Relaxed structures from a DFT study of these cases:
- O in place of one Si atom in the top plane of the Si-terminated NbSi2(10-12) surface
- O in place of one Si atom 0.4 Å below the Si-terminated NbSi2(10-12) surface
- O in place of one Si atom 1.9 Å below the Si-terminated NbSi2(10-12) surface
- O in place of one Si atom 4.1 Å below the Si-terminated NbSi2(10-12) surface

They can include metastable forms, forms that only their symmetry keeps from distorting, and reference structures, such as a clean host or a free molecule. Many lattices were held, and may come from another functional. Learned potentials proposed many of the starting structures, and made any amorphous part.

A slab (24 Nb, 1 O and 51 Si atoms), relaxed in rev-vdW-DF2 with the first 24 atoms held:
76
Lattice="9.6135 0 0 0 10.6258 0 0 0 23.9" pbc="T T F"
Si 1.15 6.619 5.537
Si 5.957 6.619 5.537
Si 3.553 10.208 5.5
Si 8.36 10.208 5.5
Si 2.403 2.51 5.987
Si 7.21 2.51 5.987
Si 3.657 5.579 6.362
Si 8.464 5.579 6.362
Nb 1.202 9.098 6.381
Nb 6.008 9.098 6.381
Nb 0 1.47 6.812
Nb 4.807 1.47 6.812
Nb 1.202 4.468 7.243
Nb 6.008 4.468 7.243
Si 3.657 7.987 7.262
Si 8.464 7.987 7.262
Si 2.403 0.43 7.637
Si 7.21 0.43 7.637
Si 3.553 3.358 8.124
Si 8.36 3.358 8.124
Si 1.15 6.947 8.087
Si 5.957 6.947 8.087
Si 0 9.874 8.573
Si 4.807 9.874 8.573
Si 1.255 2.304 8.925
Si 6.06 2.305 8.923
Nb 3.595 5.833 8.972
Nb 8.404 5.835 8.984
Nb 2.391 8.822 9.421
Nb 7.199 8.823 9.417
Nb 3.606 1.2 9.836
Nb 8.406 1.2 9.84
Si 1.239 4.722 9.825
Si 6.058 4.716 9.819
Si 4.801 7.801 10.23
Si 9.606 7.797 10.226
Si 1.135 0.094 10.711
Si 5.943 0.091 10.71
Si 3.555 3.685 10.678
Si 8.365 3.689 10.7
Si 2.383 6.622 11.141
Si 7.185 6.627 11.16
Nb 1.196 2.581 11.544
Nb 6.014 2.586 11.531
Si 3.664 9.694 11.563
Si 8.463 9.686 11.575
Nb 0 5.608 11.973
Nb 4.81 5.588 11.951
Si 3.677 1.498 12.444
Nb 1.183 8.569 12.42
Nb 5.994 8.564 12.442
Si 8.435 1.491 12.471
Si 2.4 4.55 12.786
Si 7.198 4.554 12.815
Si 1.17 0.416 13.264
Si 6.01 0.43 13.269
Si 3.53 7.455 13.279
Si 8.316 7.463 13.318
Si 0.045 3.332 13.743
Si 4.796 3.36 13.742
Nb 3.555 9.946 14.137
Si 6.011 6.451 14.199
Nb 8.39 9.939 14.163
Si 1.238 6.487 14.262
Nb 2.398 2.334 14.503
Nb 7.206 2.474 14.654
Nb 3.627 5.329 14.899
Nb 8.398 5.182 15.008
Si 1.213 9.088 15.075
Si 5.984 9.198 15.096
Si 0.165 1.177 15.343
Si 4.962 1.181 15.341
Si 4.064 7.75 15.642
Si 1.292 4.446 15.662
Si 8.922 7.68 15.691
O 7.511 3.773 16.051

A slab (24 Nb, 1 O and 51 Si atoms), relaxed in rev-vdW-DF2 with the first 24 atoms held:
76
Lattice="9.6135 0 0 0 10.6258 0 0 0 23.9" pbc="T T F"
Si 1.15 6.619 5.537
Si 5.957 6.619 5.537
Si 3.553 10.208 5.5
Si 8.36 10.208 5.5
Si 2.403 2.51 5.987
Si 7.21 2.51 5.987
Si 3.657 5.579 6.362
Si 8.464 5.579 6.362
Nb 1.202 9.098 6.381
Nb 6.008 9.098 6.381
Nb 0 1.47 6.812
Nb 4.807 1.47 6.812
Nb 1.202 4.468 7.243
Nb 6.008 4.468 7.243
Si 3.657 7.987 7.262
Si 8.464 7.987 7.262
Si 2.403 0.43 7.637
Si 7.21 0.43 7.637
Si 3.553 3.358 8.124
Si 8.36 3.358 8.124
Si 1.15 6.947 8.087
Si 5.957 6.947 8.087
Si 0 9.874 8.573
Si 4.807 9.874 8.573
Si 1.253 2.3 8.929
Si 6.061 2.305 8.926
Nb 3.59 5.837 8.976
Nb 8.397 5.835 8.971
Nb 2.387 8.822 9.415
Nb 7.201 8.825 9.413
Nb 3.601 1.199 9.83
Si 1.245 4.707 9.826
Si 6.047 4.718 9.823
Nb 8.411 1.2 9.851
Si 4.8 7.801 10.217
Si 9.6 7.8 10.212
Si 5.95 0.095 10.714
Si 3.555 3.692 10.686
Si 8.35 3.698 10.687
Si 1.138 0.091 10.754
Si 2.375 6.616 11.146
Si 7.192 6.612 11.153
Nb 1.2 2.59 11.549
Nb 6.004 2.584 11.538
Si 3.649 9.689 11.551
Si 8.445 9.672 11.596
Nb 0.004 5.591 11.984
Nb 4.813 5.609 11.964
Si 3.645 1.475 12.426
Si 8.444 1.488 12.435
Nb 1.186 8.563 12.392
Nb 5.992 8.577 12.407
Si 2.396 4.563 12.789
Si 7.191 4.57 12.786
Si 3.547 7.47 13.24
Si 5.914 0.415 13.271
Si 8.352 7.471 13.274
Si 1.16 0.373 13.444
Si 0.007 3.384 13.735
Si 4.791 3.351 13.759
Nb 3.569 9.921 14.134
Si 5.993 6.447 14.283
Si 1.176 6.473 14.308
Nb 8.353 10.026 14.256
Nb 2.436 2.376 14.473
Nb 7.227 2.238 14.586
Nb 3.607 5.301 14.931
Nb 8.396 5.297 14.938
Si 5.974 8.854 15.024
Si 1.213 8.957 15.028
Si 4.756 1.375 15.283
O 8.184 0.887 15.558
Si 1.176 4.405 15.685
Si 5.965 4.352 15.692
Si 3.773 7.731 15.658
Si 8.687 7.756 15.679

A slab (24 Nb, 1 O and 51 Si atoms), relaxed in rev-vdW-DF2 with the first 24 atoms held:
76
Lattice="9.6135 0 0 0 10.6258 0 0 0 23.9" pbc="T T F"
Si 1.15 6.619 5.537
Si 5.957 6.619 5.537
Si 3.553 10.208 5.5
Si 8.36 10.208 5.5
Si 2.403 2.51 5.987
Si 7.21 2.51 5.987
Si 3.657 5.579 6.362
Si 8.464 5.579 6.362
Nb 1.202 9.098 6.381
Nb 6.008 9.098 6.381
Nb 0 1.47 6.812
Nb 4.807 1.47 6.812
Nb 1.202 4.468 7.243
Nb 6.008 4.468 7.243
Si 3.657 7.987 7.262
Si 8.464 7.987 7.262
Si 2.403 0.43 7.637
Si 7.21 0.43 7.637
Si 3.553 3.358 8.124
Si 8.36 3.358 8.124
Si 1.15 6.947 8.087
Si 5.957 6.947 8.087
Si 0 9.874 8.573
Si 4.807 9.874 8.573
Si 1.248 2.308 8.92
Si 6.043 2.3 8.946
Nb 3.6 5.831 8.973
Nb 8.405 5.833 8.972
Nb 2.394 8.828 9.414
Nb 7.197 8.828 9.418
Nb 3.593 1.192 9.83
Nb 8.404 1.203 9.832
Si 1.251 4.711 9.823
Si 6.05 4.716 9.828
Si 4.794 7.802 10.223
Si 9.606 7.799 10.22
Si 1.141 0.092 10.711
Si 5.942 0.107 10.728
Si 3.594 3.673 10.711
Si 8.342 3.696 10.694
Si 2.385 6.606 11.149
Si 7.194 6.616 11.156
Nb 1.193 2.585 11.521
Nb 6.014 2.565 11.558
Si 3.645 9.715 11.59
Si 8.464 9.697 11.551
Nb 4.806 5.636 11.953
Nb 9.612 5.594 11.971
Si 3.65 1.506 12.42
Si 8.471 1.476 12.422
Nb 1.2 8.559 12.417
Nb 6.002 8.585 12.407
Si 2.465 4.515 12.767
Si 7.107 4.509 12.859
Si 3.55 7.494 13.25
Si 1.183 0.367 13.306
Si 5.984 0.45 13.332
Si 8.355 7.483 13.252
Si 9.61 3.368 13.747
Nb 8.364 9.938 14.124
Si 1.286 6.474 14.224
Si 5.998 6.528 14.241
Nb 3.604 9.948 14.194
Nb 7.285 2.334 14.533
Nb 2.367 2.369 14.476
Nb 3.687 5.063 14.932
Nb 8.513 5.381 14.899
Si 1.224 9 15.063
Si 6.012 8.973 15.059
Si 0.056 1.346 15.249
Si 4.903 1.468 15.349
O 3.984 2.97 15.491
Si 6.214 4.487 15.506
Si 8.718 7.804 15.648
Si 1.155 4.48 15.684
Si 3.97 7.604 15.661

A slab (24 Nb, 1 O and 51 Si atoms), relaxed in rev-vdW-DF2 with the first 24 atoms held:
76
Lattice="9.6135 0 0 0 10.6258 0 0 0 23.9" pbc="T T F"
Si 1.15 6.619 5.537
Si 5.957 6.619 5.537
Si 3.553 10.208 5.5
Si 8.36 10.208 5.5
Si 2.403 2.51 5.987
Si 7.21 2.51 5.987
Si 3.657 5.579 6.362
Si 8.464 5.579 6.362
Nb 1.202 9.098 6.381
Nb 6.008 9.098 6.381
Nb 0 1.47 6.812
Nb 4.807 1.47 6.812
Nb 1.202 4.468 7.243
Nb 6.008 4.468 7.243
Si 3.657 7.987 7.262
Si 8.464 7.987 7.262
Si 2.403 0.43 7.637
Si 7.21 0.43 7.637
Si 3.553 3.358 8.124
Si 8.36 3.358 8.124
Si 1.15 6.947 8.087
Si 5.957 6.947 8.087
Si 0 9.874 8.573
Si 4.807 9.874 8.573
Si 1.25 2.303 8.924
Si 6.052 2.308 8.95
Nb 3.599 5.832 8.974
Nb 8.4 5.832 8.979
Nb 2.396 8.829 9.413
Nb 7.195 8.824 9.413
Nb 3.596 1.198 9.839
Nb 8.405 1.198 9.829
Si 1.254 4.717 9.816
Si 6.043 4.715 9.83
Si 4.798 7.801 10.232
Si 9.609 7.803 10.209
Si 1.139 0.093 10.717
Si 5.947 0.109 10.703
Si 3.567 3.682 10.71
Si 8.377 3.677 10.664
Si 7.17 6.633 11.146
Si 2.397 6.629 11.154
Nb 1.208 2.585 11.539
Nb 6.001 2.596 11.605
Si 3.646 9.714 11.581
Si 8.457 9.687 11.566
Nb -0.001 5.622 11.938
Nb 4.799 5.583 12.006
Si 3.648 1.508 12.445
Si 8.513 1.453 12.404
Nb 1.178 8.573 12.405
Nb 5.986 8.57 12.442
Si 7.297 4.579 12.703
Si 2.38 4.573 12.764
Si 5.978 0.437 13.227
Si 1.208 0.406 13.325
Si 3.538 7.482 13.288
Si 8.324 7.473 13.254
Si 0.019 3.338 13.78
Si 5.406 3.786 14.141
Nb 8.373 9.934 14.16
Nb 3.59 9.953 14.168
Si 5.962 6.442 14.337
Si 1.149 6.481 14.264
Nb 7.349 2.246 14.481
Nb 2.427 2.458 14.513
Nb 8.356 5.304 14.893
Nb 3.455 5.348 14.957
Si 1.192 8.972 15.041
Si 5.977 9.005 15.072
Si 0.155 1.331 15.309
O 4.121 3.387 15.263
Si 5.387 0.798 15.495
Si 1.016 4.45 15.723
Si 8.709 7.731 15.656
Si 3.903 7.765 15.702

A slab (24 Nb, 1 O and 51 Si atoms), relaxed in rev-vdW-DF2 with the first 24 atoms held:
76
Lattice="9.6135 0 0 0 10.6258 0 0 0 23.9" pbc="T T F"
Si 1.15 6.619 5.537
Si 5.957 6.619 5.537
Si 3.553 10.208 5.5
Si 8.36 10.208 5.5
Si 2.403 2.51 5.987
Si 7.21 2.51 5.987
Si 3.657 5.579 6.362
Si 8.464 5.579 6.362
Nb 1.202 9.098 6.381
Nb 6.008 9.098 6.381
Nb 0 1.47 6.812
Nb 4.807 1.47 6.812
Nb 1.202 4.468 7.243
Nb 6.008 4.468 7.243
Si 3.657 7.987 7.262
Si 8.464 7.987 7.262
Si 2.403 0.43 7.637
Si 7.21 0.43 7.637
Si 3.553 3.358 8.124
Si 8.36 3.358 8.124
Si 1.15 6.947 8.087
Si 5.957 6.947 8.087
Si 0 9.874 8.573
Si 4.807 9.874 8.573
Si 1.246 2.297 8.931
Si 6.062 2.299 8.932
Nb 8.399 5.81 8.95
Nb 3.596 5.834 8.972
Nb 2.399 8.835 9.408
Nb 7.187 8.814 9.368
Nb 3.596 1.192 9.838
Nb 8.396 1.22 9.826
Si 1.244 4.711 9.815
Si 6.04 4.71 9.822
Si 9.605 7.784 10.144
Si 4.788 7.823 10.218
Si 1.098 0.096 10.712
Si 6.05 0.097 10.732
Si 3.542 3.7 10.687
Si 8.35 3.686 10.7
Si 2.362 6.646 11.144
Si 7.162 6.611 11.086
Nb 1.212 2.603 11.544
Nb 5.991 2.609 11.553
Si 3.652 9.695 11.554
Nb 9.607 5.603 11.945
Nb 4.785 5.623 11.962
Si 3.657 1.482 12.426
Si 8.435 1.462 12.441
Nb 1.075 8.577 12.384
Nb 6.049 8.588 12.387
O 8.417 8.917 12.536
Si 2.379 4.575 12.781
Si 7.175 4.563 12.798
Si 5.967 0.44 13.335
Si 8.203 7.292 13.262
Si 3.485 7.479 13.262
Si 1.159 0.406 13.363
Si 9.575 3.362 13.737
Si 4.776 3.364 13.786
Nb 3.562 9.938 14.126
Nb 8.368 9.987 14.243
Si 1.166 6.501 14.285
Si 5.935 6.518 14.312
Nb 2.378 2.377 14.475
Nb 7.179 2.405 14.525
Nb 3.572 5.337 14.932
Nb 8.384 5.303 14.964
Si 1.192 8.968 15.033
Si 5.984 9.004 15.04
Si 0.029 1.433 15.322
Si 4.831 1.356 15.302
Si 8.678 7.781 15.648
Si 1.157 4.404 15.65
Si 5.94 4.43 15.688
Si 3.889 7.772 15.668

A slab (24 Nb, 1 O and 51 Si atoms), relaxed in rev-vdW-DF2 with the first 24 atoms held:
76
Lattice="9.6135 0 0 0 10.6258 0 0 0 23.9" pbc="T T F"
Si 1.15 6.619 5.537
Si 5.957 6.619 5.537
Si 3.553 10.208 5.5
Si 8.36 10.208 5.5
Si 2.403 2.51 5.987
Si 7.21 2.51 5.987
Si 3.657 5.579 6.362
Si 8.464 5.579 6.362
Nb 1.202 9.098 6.381
Nb 6.008 9.098 6.381
Nb 0 1.47 6.812
Nb 4.807 1.47 6.812
Nb 1.202 4.468 7.243
Nb 6.008 4.468 7.243
Si 3.657 7.987 7.262
Si 8.464 7.987 7.262
Si 2.403 0.43 7.637
Si 7.21 0.43 7.637
Si 3.553 3.358 8.124
Si 8.36 3.358 8.124
Si 1.15 6.947 8.087
Si 5.957 6.947 8.087
Si 0 9.874 8.573
Si 4.807 9.874 8.573
Si 1.245 2.309 8.916
Si 6.069 2.305 8.922
Nb 3.606 5.824 8.963
Nb 8.386 5.825 8.961
Nb 2.408 8.813 9.423
Nb 7.248 8.842 9.568
Nb 3.583 1.191 9.83
Nb 8.395 1.22 9.824
Si 1.256 4.718 9.807
Si 6.027 4.703 9.818
Si 0.057 7.721 10.166
Si 4.798 7.789 10.207
Si 1.168 0.12 10.67
Si 5.898 0.155 10.684
Si 3.546 3.687 10.684
Si 8.361 3.693 10.67
Si 2.4 6.596 11.136
Si 7.176 6.519 11.155
Nb 1.199 2.608 11.52
Nb 6.007 2.594 11.552
O 8.006 9.404 11.613
Si 3.652 9.671 11.566
Nb 0.012 5.597 11.937
Nb 4.799 5.597 11.967
Nb 6.063 8.587 12.306
Si 3.661 1.472 12.422
Si 8.457 1.607 12.43
Nb 1.171 8.521 12.401
Si 2.386 4.545 12.804
Si 7.189 4.542 12.81
Si 1.182 0.367 13.193
Si 5.915 0.431 13.327
Si 8.334 7.339 13.276
Si 3.474 7.449 13.276
Nb 8.359 9.865 13.743
Si 4.78 3.338 13.794
Si 9.604 3.364 13.78
Nb 3.564 9.927 14.149
Si 1.173 6.476 14.264
Si 5.96 6.466 14.272
Nb 2.358 2.307 14.467
Nb 7.184 2.342 14.523
Nb 3.591 5.311 14.945
Nb 8.39 5.307 14.944
Si 6.089 8.931 14.918
Si 1.113 9.092 15.029
Si 9.601 1.177 15.15
Si 4.818 1.351 15.328
Si 8.771 7.799 15.638
Si 1.166 4.403 15.677
Si 5.963 4.393 15.701
Si 3.92 7.746 15.654
